Relaxed structures: Cmcm TiSi2(001) on P63/mmc MoS2(0001)

4 cells of TiSi2(001) on 11 of MoS2(0001), with [3-10] along [5-4-10]; the film is strained by +3.9% and −2.8% in the plane and −0.6% along its normal. The learned potential PET-MAD placed the film on the substrate, for up to three pairs of terminations. DFT then relaxed up to 6 Å on each side of the interface, with the rest of the substrate held and the rest of the film rigid, and the same atoms of each slab alone.

The interface (44 Mo, 88 S, 56 Si and 28 Ti atoms), relaxed in r2SCAN+rVV10:
216
Lattice="-1.5874 8.2483 0 -11.1117 -2.7494 0 0 0 48" pbc="T T F"
S -9.525 -1.832 6.692
S -11.113 0.918 6.692
S -7.938 0.918 6.692
S -4.763 0.918 6.692
S -1.589 0.918 6.692
S -9.525 3.667 6.692
S -6.351 3.667 6.692
S -3.176 3.667 6.692
S -7.938 6.417 6.692
S -4.763 6.417 6.692
S -1.589 6.417 6.692
Mo -11.114 -0.916 8.247
Mo -7.939 -0.916 8.247
Mo -4.764 -0.916 8.247
Mo -9.526 1.833 8.247
Mo -6.352 1.833 8.247
Mo -3.177 1.833 8.247
Mo -11.114 4.583 8.247
Mo -7.939 4.583 8.247
Mo -4.764 4.583 8.247
Mo -1.59 4.583 8.247
Mo -3.177 7.332 8.247
S -9.526 -1.831 9.803
S -11.114 0.918 9.803
S -7.939 0.918 9.803
S -4.764 0.918 9.803
S -1.589 0.918 9.803
S -9.526 3.668 9.803
S -6.352 3.668 9.803
S -3.177 3.668 9.803
S -7.939 6.417 9.803
S -4.764 6.417 9.803
S -1.589 6.417 9.803
S -11.112 -0.916 12.853
S -7.937 -0.917 12.853
S -4.762 -0.916 12.853
S -9.524 1.833 12.853
S -6.349 1.833 12.853
S -3.175 1.833 12.853
S -11.112 4.582 12.853
S -7.937 4.582 12.853
S -4.762 4.582 12.853
S -1.587 4.582 12.853
S -3.175 7.332 12.853
Mo -9.524 -1.833 14.409
Mo -11.112 0.916 14.409
Mo -7.937 0.916 14.409
Mo -4.762 0.916 14.409
Mo -1.587 0.916 14.409
Mo -9.524 3.666 14.409
Mo -6.349 3.666 14.409
Mo -3.175 3.666 14.409
Mo -7.937 6.415 14.409
Mo -4.762 6.415 14.409
Mo -1.587 6.415 14.409
S -11.112 -0.916 15.964
S -7.937 -0.917 15.964
S -4.762 -0.916 15.964
S -9.524 1.833 15.964
S -6.349 1.833 15.964
S -3.175 1.833 15.964
S -11.112 4.582 15.964
S -7.937 4.582 15.964
S -4.762 4.582 15.964
S -1.587 4.582 15.964
S -3.175 7.332 15.964
S -9.524 -1.833 19.054
S -11.112 0.916 19.054
S -7.937 0.916 19.054
S -4.762 0.916 19.054
S -1.587 0.916 19.054
S -9.524 3.666 19.054
S -6.349 3.666 19.054
S -3.175 3.666 19.054
S -7.937 6.415 19.054
S -4.762 6.415 19.054
S -1.587 6.415 19.054
Mo -11.112 -0.916 20.61
Mo -7.937 -0.917 20.61
Mo -4.762 -0.916 20.61
Mo -9.524 1.833 20.61
Mo -6.349 1.833 20.61
Mo -3.175 1.833 20.61
Mo -11.112 4.582 20.61
Mo -7.937 4.582 20.61
Mo -4.762 4.582 20.61
Mo -1.587 4.582 20.61
Mo -3.175 7.332 20.61
S -9.524 -1.833 22.166
S -11.112 0.916 22.166
S -7.937 0.916 22.166
S -4.762 0.916 22.166
S -1.587 0.916 22.166
S -9.524 3.666 22.166
S -6.349 3.666 22.166
S -3.175 3.666 22.166
S -7.937 6.415 22.166
S -4.762 6.415 22.166
S -1.587 6.415 22.166
S -3.181 7.305 25.147
S -11.064 -0.91 25.198
S -3.195 1.818 25.192
S -11.039 4.613 25.228
S -4.803 4.562 25.222
S -1.558 4.573 25.153
S -7.891 -0.878 25.319
S -4.782 -0.899 25.296
S -6.362 1.838 25.32
S -9.481 1.858 25.311
S -7.926 4.616 25.346
Mo -1.567 0.897 26.691
Mo -3.154 3.671 26.716
Mo -1.571 6.418 26.691
Mo -9.515 -1.815 26.805
Mo -11.124 0.918 26.77
Mo -4.73 0.937 26.84
Mo -4.739 6.401 26.762
Mo -7.932 0.935 26.898
Mo -9.528 3.689 26.868
Mo -6.336 3.671 26.867
Mo -7.915 6.448 26.904
S -3.126 7.322 28.241
S -11.174 -0.924 28.318
S -3.068 1.863 28.313
S -11.157 4.597 28.337
S -4.693 4.583 28.333
S -1.604 4.613 28.255
S -7.951 -0.908 28.431
S -4.658 -0.881 28.442
S -6.313 1.846 28.436
S -9.614 1.843 28.453
S -7.933 4.609 28.482
Si -5.259 4.859 30.942
Si -2.886 7.603 30.913
Ti -4.072 -0.806 31.014
Si -9.896 -0.691 30.975
Ti -10.229 1.934 31.018
Ti -1.63 1.939 30.997
Si -7.544 2.082 30.988
Si -10.593 4.591 31.044
Ti -7.941 4.686 31.04
Si -6.697 -0.904 31.091
Si -4.327 1.825 31.11
Si -1.861 4.567 31.064
Ti -10.646 -2.444 32.728
Si -11.123 0.258 32.739
Si -11.853 3.216 32.706
Si -3.143 3.215 32.723
Ti -3.499 5.821 32.705
Si -9.491 5.962 32.749
Ti -8.256 0.317 32.788
Si -2.435 0.281 32.758
Si -5.536 0.462 32.764
Si -8.744 3.022 32.789
Ti -5.88 3.081 32.763
Si -6.398 5.787 32.794
Si -9.886 -0.72 34.534
Si -4.313 1.844 34.543
Si -7.487 2.037 34.547
Ti -1.613 1.98 34.549
Si -10.676 4.584 34.537
Si -1.938 4.594 34.528
Si -5.106 4.794 34.531
Si -2.742 7.535 34.52
Si -6.701 -0.915 34.553
Ti -3.988 -0.765 34.569
Ti -10.347 1.976 34.555
Ti -7.958 4.73 34.574
Ti -10.621 -2.435 36.324
Si -11.118 0.256 36.324
Ti -8.24 0.315 36.324
Si -2.387 0.256 36.324
Si -5.527 0.456 36.324
Si -8.737 3.006 36.324
Ti -5.859 3.064 36.324
Si -11.876 3.205 36.324
Si -3.146 3.205 36.324
Si -6.355 5.755 36.324
Ti -3.478 5.813 36.324
Si -9.495 5.955 36.324
Ti -4.004 -0.762 38.045
Ti -10.353 1.987 38.045
Ti -1.623 1.987 38.045
Ti -7.972 4.737 38.045
Si -6.707 -0.905 38.07
Si -9.841 -0.729 38.075
Si -4.326 1.845 38.07
Si -7.46 2.02 38.075
Si -10.676 4.594 38.07
Si -1.945 4.594 38.07
Si -5.079 4.769 38.075
Si -2.698 7.519 38.075
Ti -10.646 -2.431 39.841
Si -11.12 0.265 39.822
Ti -8.265 0.319 39.841
Si -2.39 0.265 39.822
Si -8.739 3.014 39.822
Ti -5.884 3.068 39.841
Si -6.358 5.764 39.822
Ti -3.503 5.818 39.841
Si -5.518 0.46 39.873
Si -11.867 3.21 39.873
Si -3.137 3.21 39.873
Si -9.486 5.959 39.873
Ti -3.977 -0.786 41.533
Ti -10.326 1.964 41.533
Ti -1.596 1.963 41.533
Ti -7.945 4.713 41.533
Si -6.681 -0.893 41.554
Si -4.3 1.856 41.554
Si -10.649 4.606 41.554
Si -1.919 4.606 41.554
Si -10.037 -0.646 41.718
Si -7.656 2.104 41.718
Si -5.275 4.853 41.718
Si -2.893 7.603 41.718

The strained slab of Cmcm TiSi2(001) alone (56 Si and 28 Ti atoms), relaxed in r2SCAN+rVV10:
84
Lattice="-1.5874 8.2483 0 -11.1117 -2.7494 0 0 0 24" pbc="T T F"
Si -9.985 -0.654 6.58
Si -7.604 2.095 6.58
Si -5.223 4.845 6.58
Si -2.842 7.594 6.58
Si -6.639 -0.887 6.717
Si -4.258 1.863 6.717
Si -10.608 4.612 6.717
Si -1.877 4.612 6.717
Ti -3.96 -0.782 6.768
Ti -10.309 1.968 6.768
Ti -1.578 1.968 6.768
Ti -7.928 4.717 6.768
Ti -10.631 -2.423 8.446
Ti -8.25 0.326 8.446
Si -5.506 0.482 8.394
Ti -5.869 3.075 8.446
Si -11.855 3.232 8.394
Si -3.125 3.231 8.394
Ti -3.488 5.825 8.446
Si -9.474 5.981 8.394
Si -11.079 0.253 8.456
Si -2.349 0.253 8.456
Si -8.698 3.002 8.456
Si -6.317 5.752 8.456
Si -6.683 -0.901 10.215
Ti -3.969 -0.764 10.236
Si -9.836 -0.724 10.226
Si -4.302 1.848 10.215
Ti -10.319 1.986 10.236
Si -7.455 2.026 10.226
Ti -1.588 1.986 10.236
Si -10.651 4.598 10.215
Si -1.921 4.598 10.215
Ti -7.938 4.735 10.236
Si -5.074 4.775 10.226
Si -2.693 7.525 10.226
Ti -10.598 -2.432 12.003
Si -11.095 0.259 12.003
Ti -8.217 0.318 12.003
Si -2.364 0.259 12.003
Si -5.504 0.459 12.003
Si -8.714 3.009 12.003
Ti -5.836 3.067 12.003
Si -11.854 3.208 12.003
Si -3.123 3.208 12.003
Si -6.333 5.758 12.003
Ti -3.455 5.817 12.003
Si -9.472 5.958 12.003
Si -6.685 -0.901 13.749
Ti -3.981 -0.759 13.724
Si -4.304 1.848 13.749
Ti -10.33 1.99 13.724
Ti -1.6 1.99 13.724
Si -10.653 4.597 13.749
Si -1.922 4.597 13.749
Ti -7.949 4.74 13.724
Si -9.819 -0.726 13.754
Si -7.437 2.023 13.754
Si -5.056 4.773 13.754
Si -2.675 7.522 13.754
Ti -10.623 -2.428 15.52
Si -11.098 0.268 15.501
Ti -8.242 0.322 15.52
Si -2.367 0.268 15.501
Si -8.717 3.017 15.501
Ti -5.861 3.071 15.52
Si -6.335 5.767 15.501
Ti -3.48 5.821 15.52
Si -5.495 0.463 15.552
Si -11.845 3.213 15.552
Si -3.114 3.213 15.552
Si -9.464 5.962 15.552
Si -6.658 -0.89 17.233
Ti -3.954 -0.783 17.212
Si -4.277 1.859 17.233
Ti -10.304 1.967 17.212
Ti -1.573 1.967 17.212
Si -10.626 4.609 17.233
Si -1.896 4.609 17.233
Ti -7.923 4.716 17.212
Si -10.014 -0.643 17.397
Si -7.633 2.107 17.397
Si -5.252 4.856 17.397
Si -2.871 7.606 17.397
